Relaxed structures from a DFT study of AlMe2Cl adsorbed on fluorinated monoclinic HfO2(001), with 7.6 bridging F per nm²

They can include metastable forms and reference structures, such as a clean host or a free molecule. Learned potentials proposed many of the starting structures, and made any amorphous part.

A slab (AlC2ClF16H6Hf32O56), relaxed in r2SCAN+rVV10 with the first 28 atoms held:
114
Lattice="10.179 0 0 0 10.3684 0 0 0 31" pbc="T T F"
F 4.031 1.17 5
F 9.121 1.17 5
F 4.032 6.354 5
F 9.121 6.354 5
O 4.256 3.743 5.235
O 9.346 3.743 5.235
O 4.256 8.927 5.235
O 9.346 8.927 5.235
F 1.398 0.967 5.609
F 6.487 0.967 5.609
F 1.398 6.151 5.609
F 6.488 6.151 5.609
Hf 3.034 4.912 6.149
Hf 8.123 4.912 6.149
Hf 3.034 10.096 6.149
Hf 8.123 10.096 6.149
Hf 0.001 2.387 6.374
Hf 5.09 2.387 6.374
Hf 0.001 7.572 6.374
Hf 5.09 7.572 6.374
O 1.676 3.53 6.748
O 6.765 3.53 6.748
O 1.676 8.714 6.748
O 6.765 8.714 6.748
O 3.606 1.24 7.465
O 8.695 1.24 7.466
O 3.606 6.424 7.466
O 8.695 6.424 7.465
O 4.037 3.889 7.767
O 9.127 3.888 7.765
O 4.042 9.074 7.768
O 9.124 9.075 7.774
O 0.847 1.602 8.271
O 5.944 1.597 8.266
O 0.852 6.785 8.265
O 5.939 6.785 8.264
Hf 2.461 2.772 8.661
Hf 7.553 2.774 8.665
Hf 2.462 7.96 8.663
Hf 7.544 7.963 8.668
Hf 4.719 0.222 9.118
Hf 9.795 0.226 9.12
Hf 4.702 5.411 9.11
Hf 9.798 5.408 9.107
O 1.27 4.216 9.445
O 6.358 4.218 9.441
O 1.277 9.415 9.433
O 6.37 9.409 9.464
O 8.227 6.509 10.049
O 3.143 1.324 10.057
O 8.222 1.324 10.08
O 3.136 6.508 10.053
O 3.61 3.846 10.339
O 8.707 3.836 10.33
O 3.625 9.027 10.336
O 8.708 9.034 10.355
O 5.487 6.136 10.943
O 0.385 0.934 10.969
O 5.484 0.945 10.968
O 0.381 6.117 10.954
Hf 2.041 4.936 11.286
Hf 7.149 4.956 11.262
Hf 2.055 10.12 11.281
Hf 7.158 10.14 11.322
Hf 4.264 2.39 11.724
Hf 4.303 7.584 11.729
Hf 9.389 7.591 11.733
Hf 9.376 2.39 11.75
O 0.817 3.547 12.125
O 5.892 3.574 12.108
O 0.868 8.692 12.072
O 5.945 8.725 12.115
O 2.688 1.272 12.641
O 2.724 6.456 12.63
O 7.802 6.482 12.628
O 7.778 1.308 12.715
O 3.148 3.922 12.925
O 8.237 3.955 12.881
O 3.18 9.114 12.911
O 8.289 9.155 12.961
O 5.031 1.679 13.636
O 10.164 6.829 13.645
O 10.115 1.676 13.68
O 5.065 6.841 13.656
Hf 6.712 2.801 13.936
Hf 1.66 2.761 14.037
Hf 1.691 7.929 13.987
Hf 6.769 7.943 14.003
Hf 8.815 5.444 14.24
Hf 3.714 0.255 14.261
Hf 3.716 5.44 14.256
Hf 8.833 0.276 14.402
F 0.318 9.376 14.619
F 5.389 9.415 14.723
F 0.293 4.229 14.762
F 5.387 4.231 14.754
O 2.496 1.419 15.184
O 2.49 6.591 15.176
O 7.569 6.568 15.166
O 7.337 1.386 15.257
F 7.856 3.914 15.312
F 2.75 3.977 15.393
F 7.81 9.119 15.399
F 2.736 9.155 15.372
Cl 9.637 0.74 16.83
Al 7.417 1.348 17.113
H 5.217 0.115 17.493
H 6.511 9.291 17.491
H 6.491 3.679 17.678
C 6.257 10.305 17.8
H 8.236 3.686 17.866
C 7.343 3.076 18.009
H 6.244 10.325 18.893
H 7.215 2.921 19.085

A slab (AlC2ClF16H6Hf32O56), relaxed in r2SCAN+rVV10 with the first 28 atoms held:
114
Lattice="10.179 0 0 0 10.3684 0 0 0 31" pbc="T T F"
F 4.031 1.17 5
F 9.121 1.17 5
F 4.032 6.354 5
F 9.121 6.354 5
O 4.256 3.743 5.235
O 9.346 3.743 5.235
O 4.256 8.927 5.235
O 9.346 8.927 5.235
F 1.398 0.967 5.609
F 6.487 0.967 5.609
F 1.398 6.151 5.609
F 6.488 6.151 5.609
Hf 3.034 4.912 6.149
Hf 8.123 4.912 6.149
Hf 3.034 10.096 6.149
Hf 8.123 10.096 6.149
Hf 0.001 2.387 6.374
Hf 5.09 2.387 6.374
Hf 0.001 7.572 6.374
Hf 5.09 7.572 6.374
O 1.676 3.53 6.748
O 6.765 3.53 6.748
O 1.676 8.714 6.748
O 6.765 8.714 6.748
O 3.606 1.24 7.465
O 8.695 1.24 7.466
O 3.606 6.424 7.466
O 8.695 6.424 7.465
O 4.035 3.89 7.774
O 9.131 3.89 7.769
O 4.038 9.072 7.765
O 9.127 9.073 7.767
O 0.85 1.601 8.264
O 5.943 1.599 8.264
O 0.855 6.782 8.267
O 5.937 6.786 8.27
Hf 2.455 2.78 8.668
Hf 7.552 2.776 8.663
Hf 2.464 7.958 8.666
Hf 7.55 7.956 8.661
Hf 4.708 0.224 9.107
Hf 9.791 0.227 9.11
Hf 4.706 5.41 9.12
Hf 9.809 5.406 9.118
O 6.365 4.229 9.435
O 1.268 9.402 9.441
O 6.358 9.399 9.446
O 1.281 4.225 9.464
O 3.137 1.325 10.049
O 8.226 1.325 10.053
O 3.132 6.508 10.08
O 8.233 6.509 10.056
O 8.714 3.844 10.337
O 3.617 9.021 10.33
O 8.699 9.031 10.339
O 3.619 3.85 10.357
O 0.398 0.952 10.942
O 5.473 0.937 10.951
O 0.395 6.13 10.969
O 5.477 6.121 10.967
Hf 7.144 4.936 11.281
Hf 2.069 4.956 11.323
Hf 2.06 10.141 11.262
Hf 7.129 10.12 11.286
Hf 4.3 2.408 11.734
Hf 9.393 2.4 11.728
Hf 9.354 7.574 11.723
Hf 4.286 7.574 11.75
O 0.855 3.542 12.115
O 5.953 3.515 12.079
O 5.903 8.735 12.128
O 0.802 8.758 12.107
O 2.714 1.299 12.628
O 7.813 1.272 12.63
O 7.777 6.457 12.64
O 2.689 6.493 12.715
O 8.268 3.93 12.912
O 3.147 9.14 12.881
O 8.236 9.106 12.925
O 3.199 3.972 12.964
O 5.077 1.642 13.643
O 10.119 6.864 13.637
O 10.155 1.656 13.654
O 5.027 6.857 13.68
Hf 1.622 7.986 13.935
Hf 6.78 2.747 13.99
Hf 1.679 2.761 14.004
Hf 6.747 7.948 14.037
Hf 3.725 0.261 14.24
Hf 8.805 0.257 14.255
Hf 8.802 5.442 14.26
Hf 3.743 5.46 14.404
F 5.397 4.181 14.633
F 0.294 4.229 14.721
F 0.296 9.416 14.753
F 5.378 9.41 14.766
O 2.482 1.388 15.167
O 7.581 1.41 15.176
O 7.584 6.606 15.184
O 2.247 6.573 15.256
F 2.765 9.101 15.311
F 2.713 3.939 15.402
F 7.822 3.975 15.374
F 7.837 9.164 15.393
Cl 4.539 5.923 16.835
Al 2.322 6.543 17.113
H 1.392 4.127 17.476
H 0.11 5.334 17.497
H 1.405 8.876 17.689
C 1.15 5.14 17.796
H 3.151 8.88 17.865
C 2.258 8.27 18.011
H 1.142 5.15 18.89
H 2.138 8.111 19.087

A slab (AlC2ClF16H6Hf32O56), relaxed in r2SCAN+rVV10 with the first 28 atoms held:
114
Lattice="10.179 0 0 0 10.3684 0 0 0 31" pbc="T T F"
F 4.031 1.17 5
F 9.121 1.17 5
F 4.032 6.354 5
F 9.121 6.354 5
O 4.256 3.743 5.235
O 9.346 3.743 5.235
O 4.256 8.927 5.235
O 9.346 8.927 5.235
F 1.398 0.967 5.609
F 6.487 0.967 5.609
F 1.398 6.151 5.609
F 6.488 6.151 5.609
Hf 3.034 4.912 6.149
Hf 8.123 4.912 6.149
Hf 3.034 10.096 6.149
Hf 8.123 10.096 6.149
Hf 0.001 2.387 6.374
Hf 5.09 2.387 6.374
Hf 0.001 7.572 6.374
Hf 5.09 7.572 6.374
O 1.676 3.53 6.748
O 6.765 3.53 6.748
O 1.676 8.714 6.748
O 6.765 8.714 6.748
O 3.606 1.24 7.465
O 8.695 1.24 7.466
O 3.606 6.424 7.466
O 8.695 6.424 7.465
O 4.035 3.891 7.775
O 9.131 3.89 7.769
O 4.038 9.072 7.765
O 9.127 9.073 7.766
O 0.85 1.602 8.263
O 5.942 1.6 8.264
O 0.854 6.783 8.268
O 5.936 6.786 8.271
Hf 2.455 2.781 8.668
Hf 7.551 2.776 8.663
Hf 2.464 7.957 8.666
Hf 7.551 7.955 8.66
Hf 4.708 0.224 9.107
Hf 9.792 0.227 9.108
Hf 4.706 5.41 9.121
Hf 9.81 5.405 9.119
O 6.367 4.231 9.435
O 1.27 9.403 9.439
O 6.358 9.399 9.445
O 1.283 4.227 9.462
O 3.137 1.324 10.048
O 8.225 1.323 10.052
O 3.132 6.508 10.081
O 8.232 6.508 10.058
O 8.714 3.842 10.337
O 3.617 9.018 10.333
O 8.698 9.028 10.337
O 3.619 3.85 10.357
O 5.472 0.936 10.95
O 0.397 0.951 10.94
O 0.393 6.127 10.972
O 5.474 6.12 10.973
Hf 7.145 4.937 11.283
Hf 2.071 4.956 11.326
Hf 2.061 10.141 11.261
Hf 7.128 10.12 11.282
Hf 4.299 2.409 11.735
Hf 9.394 2.399 11.725
Hf 9.354 7.573 11.723
Hf 4.278 7.57 11.755
O 0.858 3.536 12.107
O 5.956 3.512 12.075
O 5.898 8.734 12.128
O 0.8 8.76 12.104
O 2.714 1.294 12.626
O 7.811 1.274 12.627
O 7.777 6.462 12.644
O 2.684 6.489 12.714
O 8.271 3.938 12.914
O 3.146 9.136 12.885
O 8.235 9.111 12.918
O 3.2 3.967 12.967
O 5.083 1.637 13.639
O 10.153 1.652 13.649
O 10.116 6.867 13.647
O 5.024 6.857 13.7
Hf 1.617 7.996 13.934
Hf 6.786 2.741 13.981
Hf 1.671 2.764 14.001
Hf 6.745 7.956 14.023
Hf 3.723 0.266 14.239
Hf 8.804 0.258 14.252
Hf 8.794 5.447 14.275
Hf 3.749 5.451 14.424
F 5.396 4.164 14.626
F 0.275 4.223 14.697
F 0.281 9.415 14.753
F 5.363 9.399 14.775
O 2.495 1.406 15.165
O 7.579 1.407 15.176
O 7.547 6.601 15.186
O 2.305 6.624 15.25
F 2.724 9.138 15.315
F 2.666 3.952 15.394
F 7.808 3.975 15.375
F 7.826 9.161 15.384
H 5.48 5.961 16.351
C 4.54 5.612 16.799
H 4.618 4.531 16.925
Al 2.699 6.538 17.032
H 3.799 8.759 17.726
Cl 1.188 5.254 17.84
H 4.66 6.009 17.82
H 2.054 8.862 17.931
C 2.913 8.192 18.025
H 3.017 7.963 19.09
